Relaxed structures from a DFT study of interstitial H near the interface of amorphous Al2O3 on amorphous InGaZnO4

They can include metastable forms and reference structures, such as a clean host or a free molecule. Learned potentials proposed many of the starting structures, and made any amorphous part.

A periodic cell (Al52Ga20HIn20O158Zn20, charge +1), relaxed in r2SCAN:
271
Lattice="11 0 0 0 11 0 0 0 25.6374" pbc="T T T"
O 7.57 9.478 0.231
O 0.274 9.916 0.243
Ga 8.286 3.754 0.319
In 2.562 3.952 0.503
O 5.681 7.174 0.626
Zn 6.951 0.254 0.7
Zn 3.546 0.545 0.695
Ga 5.684 5.298 1.078
O 8.952 5.337 1.084
In 3.566 7.511 1.09
O 1.385 7.721 1.142
In 9.409 9.089 1.06
O 5.856 3.238 1.179
In 10.94 6.145 1.182
O 3.83 5.383 1.327
O 3.086 2.212 1.648
O 9.082 2.671 1.611
O 3.338 9.813 1.598
O 0.404 0.973 1.749
Zn 10.985 2.898 1.657
Zn 1.462 9.647 1.848
O 0.924 4.481 2.19
O 5.817 0.295 2.359
O 9.639 7.544 2.542
O 8.779 10.613 2.45
Ga 5.788 2.127 2.579
O 6.387 5.57 2.861
Zn 8.435 5.819 2.946
Ga 10.354 0.306 3.085
O 4.293 7.703 3.092
Ga 2.837 2.037 3.444
Zn 8.849 2.89 3.512
O 0.388 9.735 3.498
In 4.265 9.887 3.493
O 1.047 6.726 3.723
O 7.154 2.105 3.825
O 4.588 2.698 3.895
Zn 4.975 4.71 3.967
Ga 1.333 4.883 3.984
Ga 10.727 7.989 3.981
In 7.363 10.931 4.126
O 2.904 0.373 4.163
O 9.353 4.569 4.249
Zn 2.87 7.131 4.285
In 6.029 7.334 4.292
O 1.621 3.018 4.361
O 10.097 1.478 4.476
O 6.015 9.398 4.472
O 3.199 5.2 4.58
O 7.925 6.913 4.999
Zn 1.593 10.206 5.032
O 2.953 8.852 5.13
Ga 5.721 2.444 5.498
O 6.167 4.256 5.522
O 8.76 10.064 5.455
Zn 0.131 2.957 5.661
O 10.652 8.144 5.784
O 6.588 0.911 5.941
O 0.849 4.916 5.916
In 8.277 5.008 5.952
O 5.051 6.845 6.123
In 2.795 4.076 6.405
In 9.76 0.55 6.457
O 4.151 2.359 6.597
In 8.654 8.252 6.585
Zn 0.281 6.547 6.737
O 0.815 10.768 6.723
In 3.877 8.317 6.934
O 9.736 2.626 7.02
Zn 2.746 0.948 7.094
O 1.507 2.528 7.17
Zn 5.654 5.404 7.345
O 4.135 10.424 7.316
O 9.393 6.32 7.384
O 1.744 7.698 7.601
In 6.34 10.841 7.666
O 7.426 4.431 7.777
O 7.031 8.837 7.797
Ga 0.805 9.305 7.872
O 8.433 0.42 8.12
O 4.011 4.536 8.058
In 8.087 2.556 8.48
O 6.078 1.883 8.639
Ga 4.415 2.723 8.55
O 10.11 9.064 8.613
In 0.259 3.048 8.785
Zn 8.519 5.525 9.007
O 4.188 8.346 9.049
O 3.319 1.191 9.141
O 5.946 6.13 9.239
Ga 3.863 10.245 9.224
O 1.939 9.784 9.334
O 10.927 1.157 9.613
O 9.441 3.817 9.605
Zn 2.259 7.64 9.564
In 6.303 8.162 9.645
O 5.68 10.41 9.831
O 1.753 3.882 9.957
In 9.35 10.907 9.951
Zn 1.628 0.52 10.134
Ga 9.993 7.898 10.109
O 8.325 7.073 10.211
Ga 4.694 5.283 10.27
O 0.504 6.935 10.347
O 4.574 3.413 10.378
Zn 6.108 1.303 10.551
O 8.066 1.491 10.574
O 3.208 6.413 10.736
Ga 2.909 2.972 11.163
O 9.774 9.366 11.284
In 1.301 5.347 11.515
In 9.231 2.847 11.625
O 2.191 1.385 11.729
O 3.398 9.374 11.81
Zn 7.524 6.258 11.915
Ga 4.239 7.513 11.946
O 5.912 8.481 11.935
O 5.446 5.929 11.966
O 0.018 3.672 12.11
O 5.265 1.235 12.257
O 8.144 4.507 12.329
Zn 5.043 10.334 12.329
O 2.862 4.201 12.51
O 10.124 1.123 12.784
Ga 0.95 1.27 13.068
Ga 9.811 8.895 13.065
O 8.317 7.715 13.191
Ga 2.311 9.134 13.308
Zn 4.38 4.891 13.368
O 0.571 8.27 13.406
O 3.294 7.371 13.494
O 0.71 5.595 13.587
Ga 5.952 2.065 13.707
Ga 6.706 8.416 13.737
Al 0.083 3.999 13.832
O 7.806 2.239 13.889
O 1.513 10.748 13.93
O 5.897 3.872 13.988
Al 7.802 4.102 14.006
O 6.278 10.175 14.032
O 0.975 2.565 14.371
Al 0.702 6.957 14.612
O 9.488 9.891 14.562
In 9.263 0.994 14.752
O 9.557 4.053 14.756
O 7.464 5.605 14.97
O 3.126 9.245 15.1
O 5.758 7.606 15.211
O 4.158 5.708 15.323
Al 3.685 7.528 15.311
O 5.331 1.43 15.382
O 10.236 7.184 15.57
Al 6.163 10.88 15.638
O 2.013 6.784 15.738
Al 1.935 10.413 15.666
O 3.167 3.416 15.842
Al 5.854 5.67 15.785
Al 8.654 6.459 15.985
Al 9.845 8.926 16.015
Al 1.579 2.589 16.058
Al 2.571 5.095 16.108
O 0.818 4.302 16.229
O 7.795 0.21 16.255
O 2.188 0.99 16.317
O 10.15 2.018 16.422
O 8.216 8.2 16.359
O 0.447 9.652 16.396
Al 4.655 2.72 16.453
Al 10.124 3.839 16.524
O 5.778 4.083 16.747
O 5.524 9.715 16.776
Al 6.527 8.192 16.93
H 8.696 2.445 16.994
O 8.889 5.048 17.106
O 3.986 7.66 17.304
O 7.804 2.61 17.439
O 6.672 6.347 17.354
Al 7.267 4.318 17.647
O 2.723 10.152 17.699
Al 7.787 0.891 17.877
O 2.617 5.212 17.888
Al 4.202 9.308 17.865
O 4.276 1.904 17.961
O 1.506 2.561 18.046
Al 0.974 9.562 18.117
Al 2.596 1.02 18.175
Al 2.78 6.881 18.369
O 10.276 3.503 18.461
Al 1.208 4.31 18.615
O 1.39 7.919 18.564
O 10.209 9.062 18.628
O 6.362 0.379 18.701
Al 10.835 1.8 18.704
O 6.753 8.468 18.715
O 0.85 0.214 18.833
O 9.291 0.747 18.778
O 0.119 5.711 18.842
Al 7.213 6.76 19.146
O 7.49 4.705 19.344
Al 9.471 4.998 19.255
O 8.956 6.779 19.303
Al 10.711 7.397 19.277
Al 5.062 1.451 19.532
O 4.536 9.296 19.657
Al 9.473 10.246 19.712
O 3.299 0.835 19.924
Al 6.345 9.886 19.863
O 3.46 6.73 19.994
O 1.873 4.235 20.343
O 5.95 6.35 20.335
O 0.419 1.921 20.466
O 5.983 2.755 20.454
O 7.972 10.149 20.543
Al 0.965 0.197 20.739
Al 6.146 4.586 20.795
Al 4.846 7.717 20.782
O 2.016 9.727 20.839
O 5.534 0.311 20.945
O 9.791 4.674 20.971
O 0.108 7.426 21.007
Al 3.721 10.392 21.005
Al 2.949 5.451 21.084
O 10.431 10.381 21.126
Al 1.294 2.998 21.492
O 6.213 8.731 21.473
O 4.379 4.538 21.631
Al 6.589 1.627 21.842
Al 1.645 8.159 21.787
Al 0.07 5.76 21.859
O 3.614 8.31 22.012
O 1.846 6.28 22.186
Al 7.585 9.596 22.181
O 8.254 2.324 22.26
O 7.181 4.842 22.3
Al 8.856 4.178 22.409
O 1.003 0.471 22.546
O 2.691 2.45 22.501
O 0.471 3.991 22.663
O 3.841 10.918 22.802
Al 4.14 3.354 22.929
Al 10.606 10.242 22.907
O 6.985 0.087 23.038
O 9.062 9.068 23.018
O 5.603 2.379 23.14
O 9.779 5.928 23.108
Al 2.462 0.862 23.334
O 0.76 8.849 23.285
O 5.017 6.455 23.518
Al 4.139 7.926 23.64
Al 6.562 5.762 23.7
Al 9.273 7.45 23.786
Al 5.337 10.838 23.768
Al 8.7 1.718 23.886
O 9.998 0.533 24.204
O 9.311 3.536 24.202
O 7.567 7.163 24.193
O 5.362 9.126 24.257
Al 0.093 3.945 24.351
O 4.053 3.48 24.692
O 2.825 8.042 24.773
O 2.139 0.547 24.991
Al 5.711 2.651 25.033
Al 1.042 8.391 25.027
O 6.675 4.606 25.082
O 7.5 1.957 25.192
O 0.987 5.164 25.227
O 10.263 7.661 25.245
Al 6.557 8.225 25.209
O 5.195 0.818 25.254
O 0.58 2.587 25.359
Al 0.437 0.753 25.524

A periodic cell (Al52Ga20HIn20O158Zn20, charge +1), relaxed in r2SCAN:
271
Lattice="11 0 0 0 11 0 0 0 25.6374" pbc="T T T"
O 7.577 9.488 0.23
O 0.286 9.921 0.232
Ga 8.295 3.757 0.314
In 2.57 3.957 0.498
O 5.696 7.181 0.638
Zn 6.968 0.268 0.696
Zn 3.564 0.552 0.701
Ga 5.69 5.302 1.081
O 8.96 5.335 1.09
In 3.577 7.517 1.08
O 1.395 7.724 1.137
In 9.417 9.095 1.056
O 5.859 3.244 1.178
In 10.946 6.148 1.186
O 3.836 5.39 1.323
O 3.091 2.218 1.649
O 9.085 2.667 1.606
Zn 10.987 2.899 1.641
O 3.348 9.815 1.595
O 0.413 0.976 1.741
Zn 1.47 9.653 1.84
O 0.927 4.475 2.189
O 5.825 0.294 2.354
O 8.789 10.617 2.449
O 9.639 7.549 2.541
Ga 5.795 2.128 2.574
O 6.39 5.567 2.867
Zn 8.44 5.82 2.95
Ga 10.365 0.31 3.08
O 4.297 7.703 3.09
Ga 2.841 2.033 3.442
Zn 8.852 2.887 3.506
O 0.394 9.734 3.493
In 4.272 9.884 3.49
O 1.04 6.721 3.712
O 7.16 2.099 3.822
O 4.593 2.692 3.892
Zn 4.979 4.704 3.971
Ga 1.333 4.879 3.979
Ga 10.727 7.99 3.979
In 7.37 10.925 4.119
O 2.905 0.366 4.157
O 9.351 4.562 4.254
Zn 2.863 7.129 4.262
In 6.028 7.327 4.295
O 1.635 3.014 4.373
O 10.105 1.474 4.477
O 6.02 9.393 4.472
O 3.2 5.201 4.572
O 7.926 6.906 5
Zn 1.597 10.198 5.029
O 2.951 8.839 5.128
Ga 5.717 2.429 5.495
O 6.164 4.24 5.526
O 8.763 10.055 5.456
Zn 0.122 2.958 5.661
O 10.656 8.137 5.784
O 6.59 0.898 5.935
O 0.845 4.91 5.907
In 8.264 4.998 5.951
O 5.067 6.833 6.137
In 2.79 4.054 6.384
In 9.765 0.541 6.455
O 4.14 2.331 6.584
In 8.658 8.241 6.585
Zn 0.278 6.535 6.734
O 0.823 10.754 6.728
In 3.867 8.292 6.93
O 9.727 2.617 7.02
Zn 2.733 0.933 7.093
O 1.495 2.523 7.177
O 4.138 10.401 7.312
Zn 5.642 5.389 7.369
O 9.392 6.306 7.384
O 1.741 7.678 7.61
In 6.338 10.817 7.652
O 7.417 4.426 7.782
O 7.037 8.818 7.806
Ga 0.809 9.288 7.879
O 3.996 4.511 8.039
O 8.429 0.403 8.114
In 8.078 2.541 8.469
Ga 4.404 2.711 8.536
O 6.068 1.864 8.62
O 10.114 9.044 8.619
In 0.25 3.041 8.795
Zn 8.523 5.509 9.009
O 4.184 8.32 9.043
O 3.316 1.175 9.13
Ga 3.859 10.221 9.215
O 5.939 6.097 9.283
O 1.942 9.768 9.341
O 10.924 1.139 9.601
O 9.423 3.795 9.61
Zn 2.267 7.606 9.573
In 6.294 8.136 9.643
O 5.669 10.381 9.839
In 9.348 10.89 9.944
O 1.734 3.873 9.985
Zn 1.629 0.515 10.123
Ga 9.998 7.881 10.119
O 8.329 7.05 10.223
Ga 4.708 5.258 10.342
O 4.574 3.392 10.374
O 0.51 6.919 10.371
Zn 6.096 1.282 10.522
O 8.05 1.466 10.563
O 3.217 6.394 10.762
Ga 2.911 2.967 11.167
O 9.773 9.355 11.284
In 9.193 2.821 11.633
In 1.283 5.326 11.554
O 2.193 1.379 11.721
O 3.407 9.344 11.82
Zn 7.541 6.238 11.933
O 5.916 8.437 11.941
O 5.443 5.884 12.04
Ga 4.236 7.477 11.983
O 10.95 3.701 12.124
O 5.231 1.203 12.219
Zn 5.068 10.295 12.286
O 8.117 4.483 12.373
O 2.881 4.199 12.515
O 10.134 1.112 12.768
Ga 0.953 1.28 13.056
Ga 9.823 8.902 13.068
O 8.343 7.7 13.196
Ga 2.312 9.135 13.309
O 0.584 8.265 13.396
Zn 4.378 4.845 13.458
O 3.27 7.359 13.518
O 0.648 5.567 13.637
Ga 5.958 2 13.654
Ga 6.734 8.402 13.73
O 7.795 2.169 13.819
Al 10.993 3.982 13.862
O 1.521 10.758 13.934
Al 7.781 4.054 14.046
O 6.327 10.16 14.013
O 5.901 3.785 14.081
O 0.968 2.597 14.327
Al 0.702 6.959 14.613
O 9.505 9.911 14.554
In 9.317 1.03 14.761
O 9.485 3.877 14.823
O 7.49 5.607 14.999
O 3.121 9.239 15.113
O 5.773 7.634 15.22
O 5.243 1.309 15.292
Al 3.653 7.513 15.328
O 4.172 5.703 15.353
O 10.258 7.244 15.568
Al 6.232 10.86 15.621
O 1.999 6.751 15.743
Al 1.952 10.425 15.666
O 3.018 3.398 15.79
Al 5.877 5.814 15.813
H 5.918 3.533 15.973
Al 8.709 6.482 15.995
Al 9.855 8.971 16.017
Al 1.299 2.54 16.096
Al 2.531 5.054 16.121
O 7.837 0.292 16.215
O 2.389 1.059 16.171
Al 3.937 2.018 16.236
O 10.535 1.861 16.396
O 0.684 4.263 16.409
O 8.232 8.227 16.357
O 0.454 9.723 16.402
Al 9.847 3.583 16.666
O 5.854 4.164 16.712
O 5.545 9.75 16.791
Al 6.565 8.243 16.962
O 8.085 2.8 17.196
O 8.947 5.156 17.171
O 3.954 7.694 17.286
O 6.639 6.417 17.39
Al 7.365 4.338 17.636
O 2.703 10.212 17.674
Al 7.902 1.147 17.77
Al 4.182 9.339 17.84
O 4.213 1.759 17.934
O 2.615 5.216 17.883
O 1.517 2.491 18.081
Al 0.954 9.574 18.121
Al 2.56 0.996 18.367
Al 2.762 6.887 18.353
O 10.275 3.481 18.529
Al 1.135 4.323 18.489
O 1.385 7.943 18.553
O 10.2 9.091 18.616
O 6.493 0.542 18.651
O 6.793 8.527 18.728
O 9.328 0.802 18.761
Al 10.863 1.8 18.77
O 0.869 0.197 18.892
O 0.112 5.745 18.859
Al 7.22 6.803 19.163
O 7.49 4.725 19.339
Al 9.477 5.038 19.26
Al 10.701 7.424 19.29
O 8.951 6.821 19.36
Al 5.115 1.481 19.492
O 4.551 9.353 19.617
Al 9.472 10.298 19.697
Al 6.385 9.973 19.812
O 3.304 0.872 20.018
O 3.47 6.765 19.968
O 1.858 4.25 20.288
O 5.955 6.381 20.336
O 5.977 2.791 20.441
O 0.44 1.904 20.519
O 7.986 10.205 20.544
Al 0.971 0.184 20.802
Al 6.145 4.615 20.788
Al 4.859 7.755 20.756
O 5.567 0.336 20.89
O 2.037 9.73 20.852
O 9.791 4.694 20.974
Al 2.943 5.46 21.026
O 0.112 7.454 21.012
Al 3.749 10.396 21.027
O 10.428 10.381 21.131
O 6.215 8.771 21.449
Al 1.317 3.041 21.469
O 4.371 4.561 21.61
Al 6.594 1.652 21.828
Al 0.077 5.775 21.848
Al 1.654 8.162 21.786
O 3.643 8.335 22.002
O 1.863 6.293 22.154
Al 7.585 9.619 22.164
O 8.258 2.343 22.251
O 7.181 4.861 22.295
Al 8.857 4.197 22.404
O 2.688 2.465 22.502
O 1.016 0.43 22.594
O 0.494 4.02 22.654
O 3.873 10.945 22.803
Al 4.14 3.379 22.917
Al 10.596 10.229 22.92
O 6.981 0.108 23.025
O 9.051 9.076 23.019
O 5.607 2.407 23.126
O 9.791 5.941 23.109
Al 2.481 0.879 23.34
O 0.751 8.829 23.286
O 5.021 6.457 23.537
Al 4.153 7.932 23.633
Al 6.568 5.769 23.703
Al 9.278 7.459 23.785
Al 5.355 10.845 23.781
Al 8.707 1.731 23.875
O 9.992 0.537 24.205
O 9.322 3.548 24.192
O 7.575 7.165 24.199
Al 0.104 3.959 24.338
O 5.373 9.131 24.259
O 4.059 3.493 24.684
O 2.834 8.052 24.763
O 2.162 0.564 24.999
Al 5.718 2.669 25.023
Al 1.049 8.388 25.024
O 6.683 4.609 25.082
O 7.508 1.971 25.183
O 0.994 5.172 25.229
Al 6.567 8.229 25.213
O 5.209 0.834 25.254
O 0.585 2.594 25.345
O 10.263 7.666 25.25
Al 0.449 0.759 25.512

A periodic cell (Al52Ga20HIn20O158Zn20, charge +1), relaxed in r2SCAN:
271
Lattice="11 0 0 0 11 0 0 0 25.6374" pbc="T T T"
O 7.568 9.479 0.219
O 0.271 9.912 0.237
Ga 8.291 3.752 0.31
In 2.567 3.948 0.496
Zn 6.944 0.252 0.684
Zn 3.541 0.539 0.677
O 5.692 7.186 0.651
In 9.404 9.085 1.047
Ga 5.686 5.301 1.069
O 8.959 5.332 1.087
In 3.567 7.512 1.082
O 1.383 7.717 1.136
O 5.845 3.229 1.171
In 10.941 6.141 1.166
O 3.833 5.383 1.323
O 3.081 2.2 1.645
O 9.079 2.665 1.607
Zn 10.984 2.894 1.639
O 3.329 9.819 1.604
O 0.401 0.968 1.738
Zn 1.452 9.64 1.841
O 0.921 4.476 2.184
O 5.818 0.286 2.357
O 9.635 7.545 2.535
O 8.778 10.604 2.453
Ga 5.78 2.12 2.568
O 6.384 5.564 2.858
Zn 8.435 5.819 2.939
Ga 10.352 0.305 3.076
O 4.277 7.705 3.094
Ga 2.834 2.025 3.44
Zn 8.84 2.886 3.503
O 0.386 9.734 3.5
In 4.251 9.885 3.498
O 1.035 6.72 3.728
O 7.143 2.103 3.824
O 4.585 2.69 3.891
Zn 4.97 4.701 3.953
Ga 1.325 4.878 3.977
Ga 10.717 7.988 3.977
In 7.355 10.922 4.116
O 2.898 0.373 4.193
O 9.347 4.561 4.249
Zn 2.856 7.129 4.282
In 6.015 7.329 4.283
O 1.623 3.013 4.359
O 10.09 1.471 4.476
O 6.001 9.397 4.48
O 3.195 5.197 4.571
O 7.913 6.911 4.988
Zn 1.576 10.195 5.045
O 2.937 8.842 5.143
Ga 5.736 2.438 5.487
O 6.162 4.256 5.518
O 8.741 10.053 5.459
Zn 0.128 2.942 5.65
O 10.642 8.14 5.782
O 0.846 4.903 5.919
In 8.26 5.008 5.941
O 6.618 0.916 5.953
O 5.053 6.842 6.128
In 2.801 4.059 6.385
In 9.742 0.539 6.452
O 4.167 2.351 6.588
In 8.639 8.241 6.574
Zn 0.275 6.54 6.728
O 0.789 10.753 6.738
In 3.869 8.304 6.941
O 9.752 2.609 7.035
Zn 2.775 0.935 7.065
O 1.519 2.506 7.158
Zn 5.643 5.395 7.348
O 4.149 10.41 7.312
O 9.38 6.32 7.373
O 1.728 7.687 7.621
In 6.349 10.834 7.67
O 7.425 4.424 7.774
O 7.042 8.83 7.819
Ga 0.795 9.295 7.894
O 4 4.523 8.049
O 8.443 0.42 8.144
In 8.093 2.557 8.486
Ga 4.414 2.718 8.549
O 6.082 1.884 8.646
O 10.114 9.071 8.671
In 0.272 3.054 8.756
Zn 8.508 5.541 8.994
O 3.318 1.185 9.115
O 4.183 8.34 9.054
O 5.944 6.118 9.244
Ga 3.863 10.239 9.221
O 1.939 9.795 9.338
O 9.461 3.845 9.589
Zn 2.25 7.613 9.578
O 10.897 1.228 9.739
In 6.299 8.152 9.661
O 5.679 10.408 9.834
O 1.7 3.912 9.989
In 9.349 10.904 9.981
Zn 1.63 0.543 10.103
O 8.327 7.044 10.249
Ga 9.987 7.902 10.166
Ga 4.696 5.279 10.291
O 4.551 3.411 10.381
O 0.502 6.944 10.402
Zn 6.123 1.296 10.546
O 8.076 1.516 10.602
O 3.214 6.405 10.747
Ga 2.876 3.012 11.168
O 9.732 9.366 11.339
In 9.341 2.871 11.558
In 1.254 5.352 11.601
O 2.2 1.398 11.707
O 3.391 9.357 11.818
Zn 7.527 6.197 11.939
Ga 4.233 7.512 11.95
O 5.91 8.476 11.946
O 5.461 5.922 11.978
O 5.267 1.201 12.247
O 0.037 3.677 12.246
Zn 5.04 10.3 12.348
O 8.121 4.4 12.365
O 2.859 4.227 12.527
O 10.076 1.132 12.835
Ga 0.943 1.288 13.026
Ga 9.79 8.87 13.124
O 8.302 7.674 13.22
Ga 2.287 9.119 13.305
Zn 4.349 4.957 13.407
O 0.557 8.259 13.417
O 3.285 7.336 13.492
O 0.614 5.61 13.646
Ga 5.752 2.068 13.72
Ga 6.699 8.403 13.76
O 5.881 3.854 13.935
O 1.499 10.753 13.901
Al 0.08 3.993 14.037
Al 7.769 4.107 14.052
O 6.264 10.163 14.056
O 7.658 2.151 14.295
O 1.002 2.513 14.35
O 9.492 9.839 14.641
Al 0.661 6.978 14.659
O 9.454 3.855 14.812
In 9.493 0.917 14.86
O 7.45 5.587 15.022
O 3.124 9.238 15.075
O 5.734 7.597 15.22
H 7.49 2.18 15.267
O 4.129 5.687 15.335
Al 3.66 7.512 15.314
O 5.274 1.425 15.411
O 10.23 7.208 15.645
Al 1.963 10.441 15.638
O 1.994 6.783 15.745
Al 6.186 10.892 15.66
O 3.074 3.402 15.843
Al 5.818 5.694 15.84
Al 8.654 6.469 16.036
Al 1.427 2.521 16.095
O 0.669 4.261 16.111
Al 2.459 5.056 16.087
O 7.832 0.27 16.233
Al 9.848 8.928 16.163
O 2.262 0.995 16.318
O 8.185 8.202 16.37
O 0.489 9.672 16.367
O 10.548 1.866 16.465
Al 4.567 2.748 16.464
Al 9.85 3.588 16.641
O 5.751 4.073 16.743
O 5.532 9.731 16.792
Al 6.512 8.198 16.938
O 8.042 2.763 17.162
O 8.908 5.115 17.174
O 3.965 7.659 17.29
O 6.624 6.365 17.374
Al 7.278 4.291 17.616
O 2.743 10.155 17.705
Al 7.884 1.12 17.787
O 2.534 5.208 17.86
Al 4.203 9.3 17.862
O 4.278 1.937 17.974
O 1.531 2.572 18.071
Al 1.008 9.578 18.078
Al 2.625 1.038 18.17
Al 2.741 6.873 18.34
O 10.287 3.489 18.485
O 10.161 9.077 18.486
Al 1.158 4.303 18.632
O 1.365 7.935 18.553
O 6.466 0.519 18.651
O 9.319 0.798 18.75
Al 10.878 1.785 18.667
O 6.742 8.486 18.714
O 0.865 0.197 18.827
O 0.102 5.727 18.859
Al 7.196 6.77 19.145
Al 9.447 5.023 19.217
O 7.469 4.703 19.323
O 8.935 6.814 19.317
Al 10.689 7.414 19.256
Al 5.105 1.492 19.505
O 4.553 9.328 19.641
Al 9.475 10.276 19.641
Al 6.377 9.949 19.805
O 3.319 0.863 19.915
O 3.456 6.736 19.954
O 1.862 4.243 20.343
O 5.947 6.365 20.344
O 0.437 1.907 20.453
O 5.985 2.783 20.465
O 7.993 10.163 20.509
Al 0.977 0.188 20.718
Al 6.147 4.604 20.793
Al 4.849 7.745 20.754
O 2.053 9.734 20.837
O 5.564 0.331 20.892
O 9.771 4.695 20.942
O 0.102 7.46 20.983
Al 3.747 10.434 20.97
Al 2.944 5.466 21.062
O 10.449 10.343 21.064
Al 1.29 2.996 21.48
O 6.21 8.757 21.457
O 4.371 4.558 21.632
Al 6.597 1.644 21.832
Al 0.053 5.774 21.816
Al 1.653 8.162 21.769
O 3.617 8.26 22.007
Al 7.589 9.607 22.142
O 1.824 6.281 22.158
O 8.262 2.333 22.254
O 7.184 4.847 22.299
Al 8.867 4.188 22.393
O 0.997 0.454 22.528
O 2.683 2.451 22.501
O 0.437 3.979 22.641
O 3.859 10.925 22.771
Al 4.135 3.361 22.92
Al 10.603 10.231 22.865
O 6.982 0.092 23.013
O 9.06 9.073 22.991
O 5.602 2.387 23.132
O 9.779 5.936 23.087
Al 2.461 0.85 23.309
O 0.759 8.845 23.27
O 5.02 6.438 23.584
Al 4.14 7.909 23.637
Al 6.573 5.758 23.704
Al 9.274 7.457 23.766
Al 5.343 10.828 23.753
Al 8.706 1.722 23.877
O 9.999 0.529 24.183
O 9.31 3.541 24.206
O 7.574 7.163 24.192
Al 0.096 3.939 24.336
O 5.356 9.12 24.252
O 4.053 3.475 24.687
O 2.824 8.046 24.769
O 2.139 0.534 24.969
Al 5.709 2.644 25.023
Al 1.039 8.391 25.012
O 6.687 4.606 25.091
O 5.194 0.809 25.24
O 7.5 1.952 25.183
O 0.991 5.154 25.217
O 10.262 7.66 25.231
Al 6.554 8.221 25.202
O 0.581 2.579 25.346
Al 0.435 0.745 25.503
